Relaxed crystal structures

Sr3Cd2Sn3 (Cmcm), relaxed in r2SCAN:
{"group": "Cmcm", "cell": {"a": 5.057, "b": 11.864, "c": 16.384}, "sites": [["Sr", "4c", 0, 0.1318, 0.25], ["Sr", "8f", 0, 0.4077, 0.1089], ["Cd", "8f", 0, 0.2913, 0.5971], ["Sn", "4c", 0, 0.8356, 0.25], ["Sn", "8f", 0, 0.1125, 0.0367]]}

Nd5Rh8Sn15 (Pm), relaxed in r2SCAN:
{"group": "Pm", "cell": {"a": 7.291, "b": 4.475, "c": 18.66, "beta": 90.25}, "sites": [["Nd", "1a", 0, 0, 0], ["Nd", "1a", 0.0014, 0, 0.5732], ["Nd", "1a", 0.4933, 0, 0.4993], ["Nd", "1b", 0.4996, 0.5, 0.7854], ["Nd", "1b", 0.9956, 0.5, 0.2827], ["Rh", "1a", 0.5109, 0, 0.9324], ["Rh", "1a", 0.7329, 0, 0.6879], ["Rh", "1a", 0.7448, 0, 0.1745], ["Rh", "1a", 0.9755, 0, 0.4159], ["Rh", "1b", 0.0144, 0.5, 0.8563], ["Rh", "1b", 0.2493, 0.5, 0.1082], ["Rh", "1b", 0.2666, 0.5, 0.6079], ["Rh", "1b", 0.4791, 0.5, 0.3568], ["Sn", "1a", 0.1287, 0, 0.1732], ["Sn", "1a", 0.2223, 0, 0.838], ["Sn", "1a", 0.2771, 0, 0.3365], ["Sn", "1a", 0.3649, 0, 0.6738], ["Sn", "1a", 0.4732, 0, 0.0758], ["Sn", "1a", 0.69, 0, 0.3203], ["Sn", "1a", 0.8015, 0, 0.8281], ["Sn", "1b", 0.1918, 0.5, 0.4607], ["Sn", "1b", 0.3, 0.5, 0.9611], ["Sn", "1b", 0.5199, 0.5, 0.2098], ["Sn", "1b", 0.6418, 0.5, 0.6125], ["Sn", "1b", 0.7186, 0.5, 0.9469], ["Sn", "1b", 0.7768, 0.5, 0.4471], ["Sn", "1b", 0.866, 0.5, 0.1097], ["Sn", "1b", 0.9818, 0.5, 0.7099]]}

LaPtSn2 (Immm), relaxed in r2SCAN:
{"group": "Immm", "cell": {"a": 4.708, "b": 9.522, "c": 17.813}, "sites": [["La", "4g", 0, 0.2397, 0], ["La", "4i", 0, 0, 0.2045], ["Pt", "8l", 0, 0.2518, 0.3503], ["Sn", "4i", 0, 0, 0.4201], ["Sn", "4j", 0.5, 0, 0.0778], ["Sn", "8l", 0, 0.3429, 0.1979]]}

Ba3Cd2Sn3 (Cmcm), relaxed in r2SCAN:
{"group": "Cmcm", "cell": {"a": 5.269, "b": 12.117, "c": 17.022}, "sites": [["Ba", "4c", 0, 0.1215, 0.25], ["Ba", "8f", 0, 0.401, 0.108], ["Cd", "8f", 0, 0.2946, 0.5951], ["Sn", "4c", 0, 0.8196, 0.25], ["Sn", "8f", 0, 0.1128, 0.0339]]}

Sr3Hg2Sn3 (Cmcm), relaxed in r2SCAN:
{"group": "Cmcm", "cell": {"a": 5.062, "b": 11.728, "c": 16.413}, "sites": [["Sr", "4c", 0, 0.1318, 0.25], ["Sr", "8f", 0, 0.403, 0.1082], ["Hg", "8f", 0, 0.3005, 0.6026], ["Sn", "4c", 0, 0.8381, 0.25], ["Sn", "8f", 0, 0.1155, 0.0336]]}

CoSn3 (Cmce), relaxed in r2SCAN:
{"group": "Cmce", "cell": {"a": 17.173, "b": 6.275, "c": 6.275}, "sites": [["Co", "8d", 0.0788, 0, 0], ["Sn", "8f", 0, 0.1624, 0.3389], ["Sn", "16g", 0.1652, 0.1998, 0.7012]]}
